Relaxed structures from a DFT study of the reaction Ge2H6(g) → Ge2H5* + H* (dissociative adsorption; Ge2H5 goes to the Ge atom and H to the Si atom) at neighbouring atoms of two dimers in one row (bare Si and bare Ge) on clean Si(001)-2×1

They can include metastable forms and reference structures, such as a clean host or a free molecule. Learned potentials proposed many of the starting structures, and made any amorphous part.

A slab (Ge3H38Si111), relaxed in r2SCAN+rVV10 with the first 64 atoms held:
152
Lattice="15.3748 0 0 0 15.3748 0 0 0 27.5" pbc="T T F"
H 1.922 0.789 6
H 5.766 0.789 6
H 9.609 0.789 6
H 13.453 0.789 6
H 1.922 3.055 6
H 5.766 3.055 6
H 9.609 3.055 6
H 13.453 3.055 6
H 1.922 4.633 6
H 5.766 4.633 6
H 9.609 4.633 6
H 13.453 4.633 6
H 1.922 6.899 6
H 5.766 6.899 6
H 9.609 6.899 6
H 13.453 6.899 6
H 1.922 8.476 6
H 5.766 8.476 6
H 9.609 8.476 6
H 13.453 8.476 6
H 1.922 10.742 6
H 5.766 10.742 6
H 9.609 10.742 6
H 13.453 10.742 6
H 1.922 12.32 6
H 5.766 12.32 6
H 9.609 12.32 6
H 13.453 12.32 6
H 1.922 14.586 6
H 5.766 14.586 6
H 9.609 14.586 6
H 13.453 14.586 6
Si 1.922 1.922 6.968
Si 5.766 1.922 6.968
Si 9.609 1.922 6.968
Si 13.453 1.922 6.968
Si 1.922 5.766 6.968
Si 5.766 5.766 6.968
Si 9.609 5.766 6.968
Si 13.453 5.766 6.968
Si 1.922 9.609 6.968
Si 5.766 9.609 6.968
Si 9.609 9.609 6.968
Si 13.453 9.609 6.968
Si 1.922 13.453 6.968
Si 5.766 13.453 6.968
Si 9.609 13.453 6.968
Si 13.453 13.453 6.968
Si 0 1.922 8.327
Si 3.844 1.922 8.327
Si 7.687 1.922 8.327
Si 11.531 1.922 8.327
Si 0 5.766 8.327
Si 3.844 5.766 8.327
Si 7.687 5.766 8.327
Si 11.531 5.766 8.327
Si 0 9.609 8.327
Si 3.844 9.609 8.327
Si 7.687 9.609 8.327
Si 11.531 9.609 8.327
Si 0 13.453 8.327
Si 3.844 13.453 8.327
Si 7.687 13.453 8.327
Si 11.531 13.453 8.327
Si 3.903 0 9.682
Si 11.593 -0.001 9.686
Si 15.359 0.002 9.683
Si 3.858 3.843 9.683
Si 7.621 3.844 9.68
Si 11.548 3.844 9.686
Si 15.313 3.844 9.684
Si 3.904 7.687 9.682
Si 7.672 7.689 9.689
Si 11.595 7.688 9.684
Si 15.36 7.685 9.684
Si 3.86 11.531 9.683
Si 7.622 11.531 9.68
Si 11.551 11.532 9.683
Si 15.313 11.531 9.678
Si 7.672 15.373 9.69
Si 1.948 0 10.943
Si 1.893 3.843 10.944
Si 9.576 3.845 10.937
Si 1.95 7.689 10.945
Si 9.643 7.695 10.95
Si 1.89 11.531 10.936
Si 9.58 11.533 10.932
Si 9.641 15.367 10.953
Si 13.484 0.004 11.14
Si 5.734 3.843 11.139
Si 13.426 3.843 11.144
Si 5.79 7.689 11.138
Si 13.485 7.683 11.139
Si 5.737 11.531 11.139
Si 13.428 11.531 11.136
Si 5.789 15.372 11.14
Si 1.924 1.921 12.271
Si 9.606 1.924 12.269
Si 1.925 5.765 12.27
Si 9.606 5.766 12.269
Si 1.924 9.611 12.263
Si 9.611 9.626 12.273
Si 9.605 13.438 12.281
Si 1.921 13.452 12.259
Si 5.761 1.92 12.546
Si 5.762 5.766 12.545
Si 5.761 9.609 12.545
Si 13.472 9.607 12.538
Si 5.757 13.451 12.549
Si 13.472 13.455 12.54
Si 13.457 1.923 12.554
Si 13.456 5.764 12.555
Si 3.741 1.807 13.807
Si 11.424 1.822 13.803
Si 0.113 2.024 13.809
Si 7.785 2.033 13.801
Si 0.112 5.658 13.806
Si 7.785 5.654 13.8
Si 3.742 5.875 13.806
Si 11.422 5.87 13.805
Si 3.723 9.521 13.782
Si 11.448 9.508 13.792
Si 0.115 9.733 13.803
Si 7.787 9.714 13.794
Si 0.117 13.328 13.803
Si 7.78 13.349 13.807
Si 3.715 13.54 13.778
Si 11.448 13.555 13.794
Si 8.668 0.001 14.518
Si 2.868 3.841 14.54
Si 10.525 3.846 14.541
Si 0.987 7.698 14.522
Si 8.666 7.687 14.514
Si 10.596 11.531 14.548
Si 0.996 15.36 14.526
Si 2.918 11.53 14.705
Si 3.209 7.705 15.239
Si 10.886 7.696 15.245
Si 3.218 15.354 15.246
Si 10.891 15.371 15.242
Si 0.647 3.842 15.257
Si 8.298 3.844 15.266
Si 0.589 11.53 15.313
Ge 8.304 11.526 15.382
H 3.512 11.418 16.349
H 6.23 8.983 16.424
H 5.573 12.786 16.443
Ge 4.794 11.775 17.269
Ge 5.857 9.664 17.731
H 4.875 8.814 18.522
H 4.113 12.45 18.456
H 7.101 9.959 18.558

A slab (Ge3H38Si111), relaxed in r2SCAN+rVV10 with the first 64 atoms held:
152
Lattice="15.3748 0 0 0 15.3748 0 0 0 27.5" pbc="T T F"
H 1.922 0.789 6
H 5.766 0.789 6
H 9.609 0.789 6
H 13.453 0.789 6
H 1.922 3.055 6
H 5.766 3.055 6
H 9.609 3.055 6
H 13.453 3.055 6
H 1.922 4.633 6
H 5.766 4.633 6
H 9.609 4.633 6
H 13.453 4.633 6
H 1.922 6.899 6
H 5.766 6.899 6
H 9.609 6.899 6
H 13.453 6.899 6
H 1.922 8.476 6
H 5.766 8.476 6
H 9.609 8.476 6
H 13.453 8.476 6
H 1.922 10.742 6
H 5.766 10.742 6
H 9.609 10.742 6
H 13.453 10.742 6
H 1.922 12.32 6
H 5.766 12.32 6
H 9.609 12.32 6
H 13.453 12.32 6
H 1.922 14.586 6
H 5.766 14.586 6
H 9.609 14.586 6
H 13.453 14.586 6
Si 1.922 1.922 6.968
Si 5.766 1.922 6.968
Si 9.609 1.922 6.968
Si 13.453 1.922 6.968
Si 1.922 5.766 6.968
Si 5.766 5.766 6.968
Si 9.609 5.766 6.968
Si 13.453 5.766 6.968
Si 1.922 9.609 6.968
Si 5.766 9.609 6.968
Si 9.609 9.609 6.968
Si 13.453 9.609 6.968
Si 1.922 13.453 6.968
Si 5.766 13.453 6.968
Si 9.609 13.453 6.968
Si 13.453 13.453 6.968
Si 0 1.922 8.327
Si 3.844 1.922 8.327
Si 7.687 1.922 8.327
Si 11.531 1.922 8.327
Si 0 5.766 8.327
Si 3.844 5.766 8.327
Si 7.687 5.766 8.327
Si 11.531 5.766 8.327
Si 0 9.609 8.327
Si 3.844 9.609 8.327
Si 7.687 9.609 8.327
Si 11.531 9.609 8.327
Si 0 13.453 8.327
Si 3.844 13.453 8.327
Si 7.687 13.453 8.327
Si 11.531 13.453 8.327
Si 3.905 0.001 9.682
Si 7.673 -0.001 9.689
Si 11.593 -0.001 9.684
Si 15.359 0.002 9.683
Si 3.861 3.843 9.684
Si 7.623 3.843 9.681
Si 11.549 3.844 9.684
Si 15.312 3.843 9.681
Si 3.904 7.687 9.683
Si 7.672 7.689 9.689
Si 11.593 7.69 9.685
Si 15.359 7.687 9.683
Si 3.858 11.53 9.686
Si 7.621 11.531 9.68
Si 11.549 11.531 9.685
Si 15.312 11.531 9.679
Si 1.95 0 10.943
Si 1.893 3.841 10.94
Si 9.578 3.844 10.937
Si 1.948 7.689 10.944
Si 1.888 11.526 10.94
Si 9.576 11.531 10.935
Si 9.641 7.696 10.953
Si 9.642 15.367 10.953
Si 5.792 0.002 11.14
Si 13.483 0.001 11.137
Si 5.738 3.842 11.14
Si 13.426 3.844 11.139
Si 5.791 7.686 11.141
Si 13.484 7.69 11.139
Si 5.737 11.53 11.14
Si 13.428 11.531 11.137
Si 1.924 1.922 12.27
Si 9.61 1.923 12.269
Si 1.923 5.763 12.263
Si 9.61 5.765 12.268
Si 1.92 9.606 12.27
Si 9.603 9.624 12.281
Si 9.604 13.438 12.28
Si 1.919 13.451 12.259
Si 13.458 1.922 12.546
Si 5.769 5.761 12.547
Si 13.457 5.768 12.545
Si 5.761 9.607 12.547
Si 13.468 9.612 12.545
Si 5.764 13.455 12.543
Si 13.466 13.454 12.54
Si 5.766 1.923 12.552
Si 3.739 1.813 13.809
Si 11.432 1.816 13.799
Si 0.108 2.03 13.803
Si 7.794 2.034 13.806
Si 0.109 5.666 13.797
Si 7.795 5.652 13.806
Si 3.74 5.864 13.795
Si 11.431 5.874 13.798
Si 3.722 9.515 13.781
Si 11.441 9.517 13.798
Si 0.111 9.736 13.818
Si 7.779 9.713 13.811
Si 0.112 13.339 13.8
Si 7.781 13.349 13.808
Si 11.442 13.549 13.797
Si 3.723 13.551 13.769
Si 8.676 -0.001 14.519
Si 2.847 3.841 14.538
Si 10.552 3.845 14.539
Si 0.991 7.7 14.525
Si 8.675 7.687 14.519
Si 0.992 15.369 14.523
Si 10.571 11.533 14.564
Si 2.935 11.536 14.697
Si 3.221 7.686 15.235
Si 10.899 7.696 15.244
Si 3.214 15.356 15.24
Si 10.899 15.369 15.244
Si 0.621 3.849 15.258
Si 8.328 3.843 15.266
Si 0.611 11.547 15.303
Ge 8.271 11.532 15.406
H 3.725 11.755 16.234
H 5.299 9.985 16.911
H 1.374 9.306 17.476
Ge 4.23 10.887 17.507
H 4.863 12.018 18.313
Ge 2.31 9.859 18.531
H 2.844 8.744 19.421
H 1.621 10.925 19.37

A slab (Ge3H38Si111), relaxed in r2SCAN+rVV10 with the first 64 atoms held:
152
Lattice="15.3748 0 0 0 15.3748 0 0 0 27.5" pbc="T T F"
H 1.922 0.789 6
H 5.766 0.789 6
H 9.609 0.789 6
H 13.453 0.789 6
H 1.922 3.055 6
H 5.766 3.055 6
H 9.609 3.055 6
H 13.453 3.055 6
H 1.922 4.633 6
H 5.766 4.633 6
H 9.609 4.633 6
H 13.453 4.633 6
H 1.922 6.899 6
H 5.766 6.899 6
H 9.609 6.899 6
H 13.453 6.899 6
H 1.922 8.476 6
H 5.766 8.476 6
H 9.609 8.476 6
H 13.453 8.476 6
H 1.922 10.742 6
H 5.766 10.742 6
H 9.609 10.742 6
H 13.453 10.742 6
H 1.922 12.32 6
H 5.766 12.32 6
H 9.609 12.32 6
H 13.453 12.32 6
H 1.922 14.586 6
H 5.766 14.586 6
H 9.609 14.586 6
H 13.453 14.586 6
Si 1.922 1.922 6.968
Si 5.766 1.922 6.968
Si 9.609 1.922 6.968
Si 13.453 1.922 6.968
Si 1.922 5.766 6.968
Si 5.766 5.766 6.968
Si 9.609 5.766 6.968
Si 13.453 5.766 6.968
Si 1.922 9.609 6.968
Si 5.766 9.609 6.968
Si 9.609 9.609 6.968
Si 13.453 9.609 6.968
Si 1.922 13.453 6.968
Si 5.766 13.453 6.968
Si 9.609 13.453 6.968
Si 13.453 13.453 6.968
Si 0 1.922 8.327
Si 3.844 1.922 8.327
Si 7.687 1.922 8.327
Si 11.531 1.922 8.327
Si 0 5.766 8.327
Si 3.844 5.766 8.327
Si 7.687 5.766 8.327
Si 11.531 5.766 8.327
Si 0 9.609 8.327
Si 3.844 9.609 8.327
Si 7.687 9.609 8.327
Si 11.531 9.609 8.327
Si 0 13.453 8.327
Si 3.844 13.453 8.327
Si 7.687 13.453 8.327
Si 11.531 13.453 8.327
Si 3.903 -0.001 9.679
Si 11.582 -0.001 9.692
Si 15.348 0.002 9.687
Si 3.859 3.843 9.685
Si 7.636 3.843 9.678
Si 11.563 3.842 9.675
Si 15.311 3.844 9.681
Si 3.903 7.688 9.677
Si 7.675 7.691 9.686
Si 11.587 7.69 9.688
Si 15.35 7.686 9.686
Si 3.864 11.531 9.689
Si 7.624 11.531 9.682
Si 11.547 11.531 9.685
Si 15.314 11.531 9.68
Si 7.674 15.371 9.688
Si 1.948 0.001 10.936
Si 1.889 3.844 10.942
Si 9.598 3.838 10.923
Si 1.949 7.689 10.934
Si 1.893 11.531 10.942
Si 9.578 11.53 10.94
Si 9.635 7.7 10.961
Si 9.629 15.364 10.97
Si 5.746 3.842 11.128
Si 13.433 3.843 11.144
Si 5.79 7.695 11.128
Si 13.474 7.677 11.149
Si 5.742 11.531 11.149
Si 13.429 11.531 11.136
Si 5.791 15.367 11.133
Si 13.472 0.011 11.151
Si 9.685 5.755 12.243
Si 1.919 1.92 12.267
Si 9.67 1.931 12.264
Si 1.917 5.771 12.264
Si 1.927 9.607 12.267
Si 9.608 9.628 12.29
Si 9.603 13.431 12.293
Si 1.924 13.456 12.265
Si 5.752 1.921 12.53
Si 5.752 5.767 12.523
Si 13.462 9.609 12.54
Si 13.461 13.452 12.541
Si 13.428 1.932 12.567
Si 13.43 5.757 12.563
Si 5.774 9.603 12.554
Si 5.773 13.456 12.557
Si 7.813 5.752 13.712
Si 3.735 1.81 13.8
Si 7.798 1.932 13.75
Si 0.097 2.029 13.797
Si 11.402 1.961 13.836
Si 0.095 5.66 13.798
Si 11.407 5.73 13.827
Si 3.735 5.878 13.794
Si 3.743 9.499 13.803
Si 11.448 9.52 13.807
Si 0.111 9.714 13.8
Si 7.789 9.724 13.827
Si 0.11 13.349 13.8
Si 7.788 13.329 13.834
Si 11.445 13.538 13.805
Si 3.739 13.565 13.8
Si 0.99 0.005 14.536
Si 2.851 3.845 14.521
Si 0.985 7.682 14.538
Si 8.757 7.727 14.499
Si 2.857 11.532 14.53
Si 8.746 15.327 14.521
Si 10.572 11.528 14.576
Si 8.774 3.847 14.706
Si 10.948 0.034 15.181
Si 0.634 3.844 15.248
Si 10.956 7.648 15.189
Si 3.218 0 15.268
Si 11.059 3.85 15.269
Si 3.217 7.686 15.265
Si 0.636 11.531 15.254
Ge 8.277 11.523 15.433
H 5.604 3.94 15.823
H 8.023 3.884 16.349
H 6.545 7.472 16.435
Ge 6.577 4.262 16.953
Ge 6.672 6.566 17.653
H 6.441 3.24 18.077
H 8.009 6.795 18.341
H 5.518 6.805 18.613
